Relaxed structures from a DFT study of RhO(hfac) adsorbed on Rh(111)

They can include metastable forms and reference structures, such as a clean host or a free molecule. Learned potentials proposed many of the starting structures, and made any amorphous part.

A slab (C5F6HO3Rh101), relaxed in rev-vdW-DF2 with the first 50 atoms held:
116
Lattice="13.4753 0 0 -6.7377 11.67 0 0 0 25" pbc="T T F"
Rh 0 1.556 6
Rh 2.695 1.556 6
Rh 5.39 1.556 6
Rh 8.085 1.556 6
Rh 10.78 1.556 6
Rh -1.347 3.89 6
Rh 1.348 3.89 6
Rh 4.043 3.89 6
Rh 6.738 3.89 6
Rh 9.433 3.89 6
Rh -2.695 6.224 6
Rh 0 6.224 6
Rh 2.695 6.224 6
Rh 5.39 6.224 6
Rh 8.085 6.224 6
Rh -4.043 8.558 6
Rh -1.347 8.558 6
Rh 1.348 8.558 6
Rh 4.043 8.558 6
Rh 6.738 8.558 6
Rh -5.39 10.892 6
Rh -2.695 10.892 6
Rh 0 10.892 6
Rh 2.695 10.892 6
Rh 5.39 10.892 6
Rh 1.348 0.778 8.2
Rh 4.043 0.778 8.2
Rh 6.738 0.778 8.2
Rh 9.433 0.778 8.2
Rh 12.128 0.778 8.2
Rh 0 3.112 8.2
Rh 2.695 3.112 8.2
Rh 5.39 3.112 8.2
Rh 8.085 3.112 8.2
Rh 10.78 3.112 8.2
Rh -1.347 5.446 8.2
Rh 1.348 5.446 8.2
Rh 4.043 5.446 8.2
Rh 6.738 5.446 8.2
Rh 9.433 5.446 8.2
Rh -2.695 7.78 8.2
Rh 0 7.78 8.2
Rh 2.695 7.78 8.2
Rh 5.39 7.78 8.2
Rh 8.085 7.78 8.2
Rh -4.043 10.114 8.2
Rh -1.347 10.114 8.2
Rh 1.348 10.114 8.2
Rh 4.043 10.114 8.2
Rh 6.738 10.114 8.2
Rh -0.001 0.003 10.355
Rh 2.697 0.003 10.356
Rh 5.392 0.004 10.354
Rh 8.087 0.009 10.353
Rh 10.778 0.01 10.362
Rh -1.353 2.341 10.36
Rh 1.348 2.34 10.356
Rh 4.038 2.343 10.37
Rh 6.733 2.342 10.36
Rh 9.426 2.358 10.392
Rh 0.003 4.671 10.362
Rh 2.7 4.674 10.381
Rh 5.374 4.67 10.379
Rh 8.08 4.671 10.351
Rh 10.769 4.668 10.376
Rh -1.343 6.999 10.359
Rh 1.369 6.993 10.376
Rh 4.05 6.997 10.369
Rh 6.737 6.989 10.397
Rh 9.427 7 10.366
Rh -2.69 9.334 10.354
Rh 0.008 9.331 10.358
Rh 2.699 9.335 10.355
Rh 5.392 9.332 10.365
Rh 8.085 9.332 10.354
Rh 2.683 1.533 12.521
Rh 5.392 1.527 12.518
Rh 8.071 1.542 12.525
Rh -0.008 1.551 12.526
Rh 10.771 1.577 12.533
Rh 6.698 3.83 12.498
Rh -1.35 3.888 12.532
Rh 1.308 3.879 12.524
Rh 0.021 6.222 12.529
Rh -2.637 6.254 12.521
Rh 5.361 6.284 12.547
Rh -4.026 8.581 12.528
Rh -1.33 8.566 12.525
Rh 1.356 8.559 12.525
Rh 4.037 8.603 12.525
Rh 6.761 8.588 12.53
Rh -5.388 10.897 12.525
Rh -2.691 10.883 12.526
Rh 0.005 10.881 12.528
Rh 2.692 10.902 12.526
Rh 5.391 10.91 12.527
Rh 8.157 6.267 12.633
Rh 3.998 3.833 12.653
Rh 9.394 3.889 12.669
Rh 2.73 6.211 12.692
O 8.627 5.055 14.178
Rh 6.739 5.292 14.565
C 3.623 5.803 14.623
O 4.908 6.326 14.584
C 3.55 4.313 14.725
H 2.538 3.944 14.929
C 4.56 3.557 15.421
F 2.941 1.77 15.634
F 2.856 7.871 15.585
O 5.755 3.874 15.689
C 2.833 6.528 15.725
F 5.06 1.245 15.773
F 1.538 6.129 15.759
C 4.155 2.205 16.054
F 3.369 6.243 16.944
F 4.096 2.345 17.395

A slab (C5F6HO3Rh101), relaxed in rev-vdW-DF2 with the first 50 atoms held:
116
Lattice="13.4753 0 0 -6.7377 11.67 0 0 0 25" pbc="T T F"
Rh 0 1.556 6
Rh 2.695 1.556 6
Rh 5.39 1.556 6
Rh 8.085 1.556 6
Rh 10.78 1.556 6
Rh -1.347 3.89 6
Rh 1.348 3.89 6
Rh 4.043 3.89 6
Rh 6.738 3.89 6
Rh 9.433 3.89 6
Rh -2.695 6.224 6
Rh 0 6.224 6
Rh 2.695 6.224 6
Rh 5.39 6.224 6
Rh 8.085 6.224 6
Rh -4.043 8.558 6
Rh -1.347 8.558 6
Rh 1.348 8.558 6
Rh 4.043 8.558 6
Rh 6.738 8.558 6
Rh -5.39 10.892 6
Rh -2.695 10.892 6
Rh 0 10.892 6
Rh 2.695 10.892 6
Rh 5.39 10.892 6
Rh 1.348 0.778 8.2
Rh 4.043 0.778 8.2
Rh 6.738 0.778 8.2
Rh 9.433 0.778 8.2
Rh 12.128 0.778 8.2
Rh 0 3.112 8.2
Rh 2.695 3.112 8.2
Rh 5.39 3.112 8.2
Rh 8.085 3.112 8.2
Rh 10.78 3.112 8.2
Rh -1.347 5.446 8.2
Rh 1.348 5.446 8.2
Rh 4.043 5.446 8.2
Rh 6.738 5.446 8.2
Rh 9.433 5.446 8.2
Rh -2.695 7.78 8.2
Rh 0 7.78 8.2
Rh 2.695 7.78 8.2
Rh 5.39 7.78 8.2
Rh 8.085 7.78 8.2
Rh -4.043 10.114 8.2
Rh -1.347 10.114 8.2
Rh 1.348 10.114 8.2
Rh 4.043 10.114 8.2
Rh 6.738 10.114 8.2
Rh 6.748 6.994 10.349
Rh 5.39 9.333 10.342
Rh 1.342 2.328 10.361
Rh 4.038 2.339 10.358
Rh 6.733 2.342 10.357
Rh 9.428 2.336 10.358
Rh 12.125 2.329 10.357
Rh 0.001 4.668 10.355
Rh 2.696 4.676 10.364
Rh 5.391 4.685 10.369
Rh 8.084 4.675 10.367
Rh 10.776 4.668 10.355
Rh -1.353 7.003 10.36
Rh 1.351 7.004 10.359
Rh 4.052 7.016 10.402
Rh 9.423 7.001 10.39
Rh -5.373 9.334 10.366
Rh -2.715 9.324 10.39
Rh -0.008 9.336 10.359
Rh 2.7 9.332 10.369
Rh -4.05 11.664 10.353
Rh -1.358 11.667 10.359
Rh 1.347 11.667 10.356
Rh 4.045 11.664 10.366
Rh 6.72 11.654 10.391
Rh 6.776 8.552 12.424
Rh -0.012 1.543 12.536
Rh 2.698 1.566 12.528
Rh 5.384 1.559 12.527
Rh 8.072 1.561 12.524
Rh 10.776 1.567 12.53
Rh -1.336 3.883 12.523
Rh 1.342 3.885 12.53
Rh 4.035 3.89 12.53
Rh 6.726 3.892 12.527
Rh 9.438 3.867 12.514
Rh -2.657 6.211 12.515
Rh 0.007 6.215 12.527
Rh 2.692 6.228 12.545
Rh -1.343 8.557 12.528
Rh 1.319 8.553 12.53
Rh -5.378 10.913 12.521
Rh -2.693 10.904 12.532
Rh -0.014 10.899 12.525
Rh 2.643 10.923 12.516
Rh 5.39 6.223 12.57
Rh 5.384 10.894 12.626
Rh 8.128 6.202 12.661
Rh -4.065 8.557 12.716
Rh 3.994 8.564 12.655
O 4.67 9.727 14.137
Rh 5.831 8.253 14.63
C 8.238 6.617 14.784
C -4.422 7.881 14.793
O 6.928 6.624 15.052
H -3.369 7.716 15.051
F 10.225 5.354 15.35
C -4.973 9.056 15.403
F 8.303 4.313 15.492
C 8.901 5.513 15.635
O 7.281 9.326 15.608
F -2.737 9.935 15.665
F -4.402 11.346 15.8
C -4.022 10.081 16.062
F 8.826 5.85 16.947
F -4.058 9.901 17.401

A slab (C5F6HO3Rh101), relaxed in rev-vdW-DF2 with the first 50 atoms held:
116
Lattice="13.4753 0 0 -6.7377 11.67 0 0 0 25" pbc="T T F"
Rh 0 1.556 6
Rh 2.695 1.556 6
Rh 5.39 1.556 6
Rh 8.085 1.556 6
Rh 10.78 1.556 6
Rh -1.347 3.89 6
Rh 1.348 3.89 6
Rh 4.043 3.89 6
Rh 6.738 3.89 6
Rh 9.433 3.89 6
Rh -2.695 6.224 6
Rh 0 6.224 6
Rh 2.695 6.224 6
Rh 5.39 6.224 6
Rh 8.085 6.224 6
Rh -4.043 8.558 6
Rh -1.347 8.558 6
Rh 1.348 8.558 6
Rh 4.043 8.558 6
Rh 6.738 8.558 6
Rh -5.39 10.892 6
Rh -2.695 10.892 6
Rh 0 10.892 6
Rh 2.695 10.892 6
Rh 5.39 10.892 6
Rh 1.348 0.778 8.2
Rh 4.043 0.778 8.2
Rh 6.738 0.778 8.2
Rh 9.433 0.778 8.2
Rh 12.128 0.778 8.2
Rh 0 3.112 8.2
Rh 2.695 3.112 8.2
Rh 5.39 3.112 8.2
Rh 8.085 3.112 8.2
Rh 10.78 3.112 8.2
Rh -1.347 5.446 8.2
Rh 1.348 5.446 8.2
Rh 4.043 5.446 8.2
Rh 6.738 5.446 8.2
Rh 9.433 5.446 8.2
Rh -2.695 7.78 8.2
Rh 0 7.78 8.2
Rh 2.695 7.78 8.2
Rh 5.39 7.78 8.2
Rh 8.085 7.78 8.2
Rh -4.043 10.114 8.2
Rh -1.347 10.114 8.2
Rh 1.348 10.114 8.2
Rh 4.043 10.114 8.2
Rh 6.738 10.114 8.2
Rh -2.694 9.331 10.347
Rh 2.674 0.004 10.364
Rh 5.393 0 10.355
Rh 10.776 0 10.356
Rh -1.342 2.329 10.366
Rh 1.352 2.325 10.365
Rh 4.019 2.318 10.391
Rh 6.727 2.327 10.361
Rh 9.425 2.33 10.357
Rh -2.695 4.679 10.364
Rh 0.001 4.663 10.363
Rh 2.694 4.659 10.357
Rh 5.386 4.659 10.36
Rh 8.085 4.668 10.358
Rh -4.041 7.019 10.376
Rh -1.346 7.02 10.393
Rh 1.346 6.998 10.359
Rh 4.046 6.997 10.354
Rh 6.743 7.008 10.361
Rh -0.002 9.335 10.354
Rh 2.694 9.333 10.356
Rh 5.394 9.339 10.352
Rh -5.385 9.357 10.402
Rh -6.728 11.666 10.365
Rh 1.327 11.659 10.382
Rh -2.713 10.906 12.406
Rh 8.084 1.542 12.533
Rh -0.031 1.574 12.514
Rh 5.407 1.573 12.532
Rh 10.768 1.562 12.525
Rh -1.355 3.885 12.529
Rh 1.354 3.887 12.53
Rh 4.045 3.889 12.533
Rh 6.748 3.892 12.529
Rh 9.427 3.883 12.53
Rh -2.691 6.221 12.544
Rh 0.011 6.205 12.533
Rh 2.708 6.21 12.525
Rh 5.393 6.21 12.527
Rh 8.088 6.21 12.532
Rh 1.398 8.526 12.514
Rh 4.046 8.544 12.519
Rh 6.721 8.531 12.526
Rh 2.695 10.889 12.524
Rh 5.356 10.885 12.517
Rh -4.045 8.542 12.574
Rh 0.001 10.885 12.609
Rh 2.733 1.531 12.696
Rh -1.308 8.515 12.685
Rh -5.449 10.893 12.734
O -0.71 9.806 14.15
Rh -2.569 9.961 14.635
C 1.571 0.31 14.669
C 2.884 0.935 14.899
H 0.716 0.963 14.879
C -5.403 10.567 14.923
O 3.955 0.243 15.24
O -4.477 9.677 15.189
F 5.722 11.004 15.304
F 1.774 3.026 15.431
F 6.403 8.923 15.429
F 3.959 2.968 15.594
C 2.838 2.232 15.736
C 6.77 10.205 15.653
F 2.719 1.917 17.048
F 6.946 10.35 16.984
